Relaxed structures from a DFT study of the etch step *Zn + *OH + HCl(g) → *Zn-Cl + H2O(g) (HCl turning OH into H2O) on hydroxylated wurtzite ZnO(0001), with 5.6 bridging OH per nm²

They can include metastable forms and reference structures, such as a clean host or a free molecule. Learned potentials proposed many of the starting structures, and made any amorphous part.

A slab (ClH11O53Zn48), relaxed in r2SCAN+rVV10 with the first 54 atoms held:
113
Lattice="11.174 0 0 -5.587 9.677 0 0 0 27.5" pbc="T T F"
H 0.863 1.576 6
H 6.45 1.576 6
H 0.863 4.802 6
H 6.45 4.801 6
H 0.863 8.027 6
H 6.45 8.027 6
O 0.86 1.577 6.964
O 6.447 1.577 6.964
O 3.672 3.197 6.997
O 9.259 3.197 6.997
O 0.86 4.803 6.964
O 6.447 4.803 6.964
O -1.915 6.423 6.997
O 3.672 6.423 6.997
O 0.86 8.028 6.964
O 6.447 8.029 6.964
O -1.915 9.648 6.997
O 3.672 9.649 6.997
Zn 4.475 1.585 7.592
Zn 10.062 1.585 7.592
Zn 1.898 3.19 7.625
Zn 7.486 3.19 7.625
Zn -1.112 4.81 7.592
Zn 4.475 4.81 7.592
Zn -3.689 6.416 7.625
Zn 1.899 6.416 7.625
Zn -1.112 8.036 7.592
Zn 4.475 8.036 7.592
Zn -3.689 9.642 7.625
Zn 1.898 9.642 7.625
O 4.606 1.587 9.586
O 10.193 1.587 9.586
O 1.751 3.179 9.559
O 7.339 3.179 9.559
O -0.981 4.812 9.586
O 4.606 4.812 9.586
O 1.752 6.405 9.559
O 7.339 6.405 9.559
O -0.981 8.038 9.586
O 4.606 8.038 9.586
O -3.836 9.63 9.559
O 1.751 9.63 9.559
Zn 3.638 3.2 10.166
Zn 9.225 3.2 10.166
Zn -1.949 6.425 10.166
Zn 3.638 6.425 10.166
Zn -1.949 9.651 10.166
Zn 3.638 9.651 10.166
Zn 0.864 1.565 10.272
Zn 6.451 1.565 10.272
Zn 0.864 4.791 10.272
Zn 6.451 4.79 10.272
Zn 0.864 8.016 10.272
Zn 6.451 8.016 10.272
O 3.589 3.183 12.13
O 9.186 3.2 12.123
O -1.999 6.429 12.13
O 3.599 6.412 12.123
O -2.014 9.644 12.121
O 3.561 9.644 12.137
O 0.875 1.577 12.227
O 6.476 1.576 12.241
O 0.892 4.785 12.223
O 6.479 4.816 12.223
O 0.889 8.025 12.242
O 6.462 8.023 12.227
Zn 4.552 1.567 12.69
Zn 10.138 1.575 12.686
Zn -1.023 4.817 12.68
Zn 4.565 4.796 12.68
Zn -1.035 8.045 12.69
Zn 4.55 8.036 12.687
Zn 7.382 3.207 12.922
Zn 1.794 6.393 12.923
Zn -3.819 9.639 12.944
Zn 1.787 3.176 12.963
Zn 7.374 6.425 12.963
Zn 1.767 9.639 12.981
O 4.541 1.528 14.619
O 10.084 1.573 14.613
O -1.028 4.837 14.605
O 4.558 4.774 14.605
O 4.496 8.038 14.613
O -1.046 8.081 14.618
O 7.42 3.242 14.918
O 1.831 6.362 14.92
O -3.841 9.64 14.931
O 1.818 3.161 14.965
O 7.404 6.442 14.965
O 1.726 9.641 15.053
Zn -1.849 3.221 15.301
Zn 3.735 3.161 15.32
Zn -1.853 6.448 15.322
Zn 3.737 6.389 15.302
Zn 3.683 9.645 15.344
Zn -1.949 9.643 15.362
Zn 6.298 1.671 15.483
Zn 0.709 7.934 15.484
Zn 0.656 1.566 15.576
Zn 0.702 4.774 15.572
Zn 6.289 4.831 15.573
Zn 6.242 8.039 15.575
O -0.292 3.2 16.681
O 5.346 3.163 16.658
O -0.245 6.449 16.661
O 5.294 6.413 16.681
O 5.258 9.645 16.702
Cl -0.821 9.646 17.403
H 5.22 2.933 17.584
H -0.414 3.229 17.634
H 5.171 6.394 17.634
H -0.373 6.689 17.584
H 5.162 9.648 17.657

A slab (ClH11O53Zn48), relaxed in r2SCAN+rVV10 with the first 54 atoms held:
113
Lattice="11.174 0 0 -5.587 9.677 0 0 0 27.5" pbc="T T F"
H 0.863 1.576 6
H 6.45 1.576 6
H 0.863 4.802 6
H 6.45 4.801 6
H 0.863 8.027 6
H 6.45 8.027 6
O 0.86 1.577 6.964
O 6.447 1.577 6.964
O 3.672 3.197 6.997
O 9.259 3.197 6.997
O 0.86 4.803 6.964
O 6.447 4.803 6.964
O -1.915 6.423 6.997
O 3.672 6.423 6.997
O 0.86 8.028 6.964
O 6.447 8.029 6.964
O -1.915 9.648 6.997
O 3.672 9.649 6.997
Zn 4.475 1.585 7.592
Zn 10.062 1.585 7.592
Zn 1.898 3.19 7.625
Zn 7.486 3.19 7.625
Zn -1.112 4.81 7.592
Zn 4.475 4.81 7.592
Zn -3.689 6.416 7.625
Zn 1.899 6.416 7.625
Zn -1.112 8.036 7.592
Zn 4.475 8.036 7.592
Zn -3.689 9.642 7.625
Zn 1.898 9.642 7.625
O 4.606 1.587 9.586
O 10.193 1.587 9.586
O 1.751 3.179 9.559
O 7.339 3.179 9.559
O -0.981 4.812 9.586
O 4.606 4.812 9.586
O 1.752 6.405 9.559
O 7.339 6.405 9.559
O -0.981 8.038 9.586
O 4.606 8.038 9.586
O -3.836 9.63 9.559
O 1.751 9.63 9.559
Zn 3.638 3.2 10.166
Zn 9.225 3.2 10.166
Zn -1.949 6.425 10.166
Zn 3.638 6.425 10.166
Zn -1.949 9.651 10.166
Zn 3.638 9.651 10.166
Zn 0.864 1.565 10.272
Zn 6.451 1.565 10.272
Zn 0.864 4.791 10.272
Zn 6.451 4.79 10.272
Zn 0.864 8.016 10.272
Zn 6.451 8.016 10.272
O 3.605 3.204 12.119
O 9.197 3.172 12.139
O -1.979 6.424 12.128
O 3.587 6.418 12.138
O -2.015 9.65 12.127
O 0.911 1.583 12.23
O 6.436 1.599 12.212
O 0.893 4.827 12.216
O 6.47 4.768 12.227
O 0.841 8.002 12.222
O 6.479 8.001 12.232
O 3.598 9.666 12.164
Zn 4.525 1.581 12.732
Zn 10.201 1.605 12.732
Zn -1.015 4.805 12.678
Zn 4.558 4.8 12.725
Zn 4.569 8.016 12.66
Zn -1.064 8.057 12.756
Zn 1.704 9.64 12.843
Zn 1.807 3.223 12.923
Zn 7.392 6.367 12.903
Zn 7.386 3.167 12.957
Zn 1.781 6.425 12.975
Zn -3.804 9.632 12.968
O 4.493 1.586 14.648
O -1.03 4.788 14.598
O 4.553 8.075 14.623
O 10.262 1.53 14.716
O 4.55 4.832 14.655
O -1.144 8.1 14.685
O 1.722 9.647 14.828
Zn 9.181 0 14.911
O 7.457 3.116 14.946
O 1.836 3.324 14.884
O 7.423 6.288 14.904
O -3.892 9.565 14.949
O 1.816 6.49 14.974
Zn -1.843 6.403 15.307
Zn 3.729 6.446 15.348
Zn -1.815 3.172 15.358
Zn 3.721 3.202 15.424
Zn 6.362 7.892 15.389
Zn 3.643 0.045 15.523
Zn 6.253 1.571 15.574
Zn 0.898 1.708 15.612
Zn 6.314 4.734 15.551
Zn 0.701 4.851 15.571
Zn 0.64 8.059 15.591
O -0.276 3.21 16.696
O 5.397 3.255 16.696
O -0.296 6.398 16.692
O 5.34 6.595 16.679
O -0.123 9.651 16.722
Cl 2.532 1.422 17.406
H 5.234 3.232 17.642
H -0.424 6.374 17.644
H 5.269 6.698 17.632
H 5.297 0.028 17.667
H -0.303 3.162 17.655

A slab (ClH11O53Zn48), relaxed in r2SCAN+rVV10 with the first 54 atoms held:
113
Lattice="11.174 0 0 -5.587 9.677 0 0 0 27.5" pbc="T T F"
H 0.863 1.576 6
H 6.45 1.576 6
H 0.863 4.802 6
H 6.45 4.801 6
H 0.863 8.027 6
H 6.45 8.027 6
O 0.86 1.577 6.964
O 6.447 1.577 6.964
O 3.672 3.197 6.997
O 9.259 3.197 6.997
O 0.86 4.803 6.964
O 6.447 4.803 6.964
O -1.915 6.423 6.997
O 3.672 6.423 6.997
O 0.86 8.028 6.964
O 6.447 8.029 6.964
O -1.915 9.648 6.997
O 3.672 9.649 6.997
Zn 4.475 1.585 7.592
Zn 10.062 1.585 7.592
Zn 1.898 3.19 7.625
Zn 7.486 3.19 7.625
Zn -1.112 4.81 7.592
Zn 4.475 4.81 7.592
Zn -3.689 6.416 7.625
Zn 1.899 6.416 7.625
Zn -1.112 8.036 7.592
Zn 4.475 8.036 7.592
Zn -3.689 9.642 7.625
Zn 1.898 9.642 7.625
O 4.606 1.587 9.586
O 10.193 1.587 9.586
O 1.751 3.179 9.559
O 7.339 3.179 9.559
O -0.981 4.812 9.586
O 4.606 4.812 9.586
O 1.752 6.405 9.559
O 7.339 6.405 9.559
O -0.981 8.038 9.586
O 4.606 8.038 9.586
O -3.836 9.63 9.559
O 1.751 9.63 9.559
Zn 3.638 3.2 10.166
Zn 9.225 3.2 10.166
Zn -1.949 6.425 10.166
Zn 3.638 6.425 10.166
Zn -1.949 9.651 10.166
Zn 3.638 9.651 10.166
Zn 0.864 1.565 10.272
Zn 6.451 1.565 10.272
Zn 0.864 4.791 10.272
Zn 6.451 4.79 10.272
Zn 0.864 8.016 10.272
Zn 6.451 8.016 10.272
O 3.588 3.172 12.135
O 9.156 3.202 12.145
O 3.586 6.373 12.147
O -1.97 6.461 12.14
O 3.644 9.626 12.111
O -1.983 9.66 12.138
O 0.857 1.586 12.2
O 6.497 1.581 12.228
O 0.864 4.833 12.217
O 0.867 7.997 12.223
O 6.469 8.021 12.208
O 6.462 4.802 12.268
Zn 4.586 1.581 12.71
Zn 10.137 1.587 12.717
Zn -1.039 4.818 12.697
Zn 4.561 7.992 12.688
Zn 4.541 4.77 12.751
Zn -1.02 8.068 12.78
Zn 1.82 9.602 12.845
Zn 1.744 3.202 12.889
Zn 7.397 6.44 12.911
Zn -3.824 9.656 12.887
Zn 7.366 3.186 12.983
Zn 1.782 6.414 12.992
O 10.103 1.583 14.64
O -1.113 4.84 14.624
O 4.571 7.906 14.612
O 4.673 1.599 14.657
O 4.525 4.636 14.72
O -1.039 8.179 14.737
O 1.688 3.228 14.842
O 1.935 9.534 14.778
O -3.851 9.672 14.842
O -3.738 6.488 14.917
O 1.814 6.403 14.994
O 7.335 3.192 15.076
Zn 3.612 0.098 15.306
Zn 3.553 3.058 15.295
Zn -1.828 6.498 15.345
Zn 3.792 9.573 15.284
Zn 9.306 3.199 15.353
Zn 6.347 4.91 15.417
Zn 3.727 6.326 15.362
Zn 6.466 1.395 15.457
Zn 6.308 8.065 15.525
Zn 0.696 1.6 15.631
Zn 0.648 4.815 15.571
Zn 0.755 8.071 15.668
O -0.304 3.214 16.702
O 5.348 6.241 16.694
O -0.296 6.443 16.714
O 5.328 9.565 16.668
O 6.116 0.048 16.886
Cl 3.086 1.65 17.264
H 5.412 0.19 17.527
H 5.259 6.126 17.644
H 5.202 9.516 17.619
H -0.377 3.211 17.66
H -0.416 6.442 17.668

A slab (ClH11O53Zn48), relaxed in r2SCAN+rVV10 with the first 54 atoms held:
113
Lattice="11.174 0 0 -5.587 9.677 0 0 0 27.5" pbc="T T F"
H 0.863 1.576 6
H 6.45 1.576 6
H 0.863 4.802 6
H 6.45 4.802 6
H 0.863 8.027 6
H 6.45 8.027 6
O 0.86 1.577 6.964
O 6.447 1.577 6.964
O 3.672 3.197 6.997
O 9.259 3.197 6.997
O 0.86 4.803 6.964
O 6.447 4.803 6.964
O -1.915 6.423 6.997
O 3.672 6.423 6.997
O 0.86 8.028 6.964
O 6.447 8.029 6.964
O -1.915 9.648 6.997
O 3.672 9.648 6.997
Zn 4.475 1.585 7.592
Zn 10.062 1.585 7.592
Zn 1.898 3.19 7.626
Zn 7.486 3.19 7.626
Zn -1.112 4.81 7.592
Zn 4.475 4.81 7.592
Zn -3.688 6.416 7.626
Zn 1.898 6.416 7.626
Zn -1.112 8.036 7.592
Zn 4.475 8.036 7.592
Zn -3.688 9.642 7.626
Zn 1.898 9.642 7.626
O 4.606 1.587 9.586
O 10.193 1.587 9.586
O 1.752 3.179 9.559
O 7.339 3.179 9.559
O -0.981 4.812 9.586
O 4.606 4.812 9.586
O 1.752 6.405 9.559
O 7.339 6.405 9.559
O -0.981 8.038 9.586
O 4.606 8.038 9.586
O -3.836 9.63 9.559
O 1.752 9.63 9.559
Zn 3.638 3.2 10.166
Zn 9.225 3.2 10.166
Zn -1.949 6.425 10.166
Zn 3.638 6.425 10.166
Zn -1.949 9.651 10.166
Zn 3.638 9.651 10.166
Zn 0.864 1.565 10.272
Zn 6.451 1.565 10.272
Zn 0.864 4.791 10.272
Zn 6.451 4.79 10.272
Zn 0.864 8.016 10.272
Zn 6.451 8.016 10.272
O 3.593 3.179 12.129
O 9.19 3.204 12.124
O -1.994 6.432 12.129
O 3.603 6.406 12.124
O -2.017 9.644 12.114
O 3.561 9.644 12.14
O 0.87 1.581 12.223
O 6.478 1.578 12.245
O 0.892 4.779 12.223
O 6.48 4.821 12.223
O 0.891 8.023 12.245
O 6.456 8.02 12.223
Zn 4.549 1.561 12.694
Zn 10.136 1.577 12.692
Zn -1.021 4.822 12.688
Zn 4.567 4.789 12.688
Zn 4.548 8.034 12.693
Zn -1.037 8.051 12.694
Zn 7.385 3.215 12.915
Zn 1.798 6.385 12.913
Zn -3.823 9.639 12.932
Zn 1.792 3.171 12.963
Zn 7.379 6.431 12.962
Zn 1.767 9.64 12.98
O 4.544 1.5 14.619
O 10.07 1.578 14.619
O 4.564 4.751 14.615
O -1.023 4.855 14.615
O 4.483 8.03 14.62
O -1.042 8.106 14.619
O 7.424 3.264 14.913
O 1.838 6.341 14.912
O -3.865 9.641 14.902
O 1.828 3.149 14.962
O 7.416 6.456 14.96
O 1.717 9.641 15.071
Zn 3.744 3.133 15.337
Zn -1.844 3.236 15.303
Zn 3.744 6.37 15.301
Zn -1.842 6.473 15.338
Zn 6.308 1.687 15.448
Zn 0.722 7.916 15.445
Zn -1.981 9.641 15.394
Zn 3.682 9.642 15.352
Zn 0.655 1.561 15.573
Zn 0.713 4.763 15.567
Zn 6.301 4.843 15.565
Zn 6.243 8.044 15.574
O 5.351 3.096 16.667
O -0.281 3.213 16.677
O 5.31 6.391 16.675
O -0.236 6.504 16.666
O 5.261 9.642 16.699
Cl -1.248 9.638 17.548
H 5.185 2.801 17.569
H -0.393 3.247 17.63
H 5.2 6.356 17.629
H -0.398 6.798 17.569
H 5.184 9.645 17.657

A slab (ClH11O53Zn48), relaxed in r2SCAN+rVV10 with the first 54 atoms held:
113
Lattice="11.174 0 0 -5.587 9.677 0 0 0 27.5" pbc="T T F"
H 0.863 1.576 6
H 6.45 1.576 6
H 0.863 4.802 6
H 6.45 4.801 6
H 0.863 8.027 6
H 6.45 8.027 6
O 0.86 1.577 6.964
O 6.447 1.577 6.964
O 3.672 3.197 6.997
O 9.259 3.197 6.997
O 0.86 4.803 6.964
O 6.447 4.803 6.964
O -1.915 6.423 6.997
O 3.672 6.423 6.997
O 0.86 8.028 6.964
O 6.447 8.029 6.964
O -1.915 9.648 6.997
O 3.672 9.649 6.997
Zn 4.475 1.585 7.592
Zn 10.062 1.585 7.592
Zn 1.898 3.19 7.625
Zn 7.486 3.19 7.625
Zn -1.112 4.81 7.592
Zn 4.475 4.81 7.592
Zn -3.689 6.416 7.625
Zn 1.899 6.416 7.625
Zn -1.112 8.036 7.592
Zn 4.475 8.036 7.592
Zn -3.689 9.642 7.625
Zn 1.898 9.642 7.625
O 4.606 1.587 9.586
O 10.193 1.587 9.586
O 1.751 3.179 9.559
O 7.339 3.179 9.559
O -0.981 4.812 9.586
O 4.606 4.812 9.586
O 1.752 6.405 9.559
O 7.339 6.405 9.559
O -0.981 8.038 9.586
O 4.606 8.038 9.586
O -3.836 9.63 9.559
O 1.751 9.63 9.559
Zn 3.638 3.2 10.166
Zn 9.225 3.2 10.166
Zn -1.949 6.425 10.166
Zn 3.638 6.425 10.166
Zn -1.949 9.651 10.166
Zn 3.638 9.651 10.166
Zn 0.864 1.565 10.272
Zn 6.451 1.565 10.272
Zn 0.864 4.791 10.272
Zn 6.451 4.79 10.272
Zn 0.864 8.016 10.272
Zn 6.451 8.016 10.272
O 3.57 3.186 12.128
O -1.999 6.42 12.138
O 3.607 6.412 12.128
O -1.982 9.632 12.117
O 3.611 9.666 12.138
O 0.911 1.569 12.231
O 6.436 1.551 12.212
O 9.185 3.171 12.164
O 0.892 4.824 12.233
O 6.429 4.824 12.222
O 6.479 7.999 12.215
O 0.882 8.057 12.226
Zn 4.525 1.578 12.731
Zn 10.201 1.556 12.732
Zn -1.018 4.823 12.66
Zn -1.03 8.039 12.728
Zn 4.571 8.031 12.678
Zn 7.292 3.186 12.844
Zn 4.524 4.78 12.754
Zn 1.803 6.458 12.904
Zn -3.78 9.604 12.921
Zn 1.783 3.196 12.974
Zn 7.369 6.403 12.975
Zn 1.8 9.66 12.955
O 4.495 1.57 14.647
O -1.033 4.761 14.624
O 4.556 8.045 14.597
O -0.912 1.628 14.716
O 4.444 4.736 14.683
O -1.038 8.008 14.657
O 7.31 3.184 14.83
O 7.459 0.038 14.94
Zn 9.182 3.159 14.913
O 1.834 6.542 14.906
O -3.752 9.504 14.879
O 1.697 3.264 14.962
O 7.404 6.34 14.973
Zn -1.858 6.393 15.349
Zn 3.743 6.431 15.307
Zn 0.773 4.94 15.395
Zn -1.868 9.638 15.436
Zn 3.773 9.662 15.356
Zn 3.648 3.112 15.517
Zn 0.728 8.101 15.548
Zn 0.899 1.44 15.608
Zn 6.255 1.583 15.572
Zn 6.228 4.774 15.591
Zn 6.288 7.98 15.569
O 5.458 3.186 16.72
O -0.254 6.242 16.68
O 5.291 6.436 16.691
O -0.176 9.581 16.696
O 5.311 9.623 16.694
Cl 2.556 1.675 17.399
H -0.334 6.162 17.634
H 5.165 6.463 17.643
H -0.338 9.608 17.643
H 5.292 3.131 17.665
H 5.286 9.671 17.653
